Relaxed crystal structures

WO2 (P21), relaxed in r2SCAN:
{"group": "P2_1", "cell": {"a": 8.342, "b": 4.808, "c": 5.692, "beta": 121.12}, "sites": [["W", "2a", 0.6801, 0, 0.2351], ["W", "2a", 0.9827, -0.0138, 0.2338], ["W", "2a", 0.6686, 0.0105, 0.7753], ["O", "2a", 0.7848, 0.2896, 0.0899], ["O", "2a", 0.1108, 0.2462, 0.0956], ["O", "2a", 0.4629, 0.2668, 0.0949], ["O", "2a", 0.7848, 0.2159, 0.5899], ["O", "2a", 0.1055, 0.2394, 0.5731], ["O", "2a", 0.4529, 0.281, 0.5928]]}

WO2 (Pmn21), relaxed in r2SCAN:
{"group": "Pmn2_1", "cell": {"a": 8.265, "b": 5.004, "c": 4.793}, "sites": [["W", "2a", 0, 0.3017, 0], ["W", "4b", 0.1553, 0.7417, -0.0115], ["O", "2a", 0, 0.6014, 0.2861], ["O", "2a", 0, 0.9516, 0.7584], ["O", "4b", 0.3255, 0.5767, 0.2424], ["O", "4b", 0.1695, 0.0944, 0.2139]]}
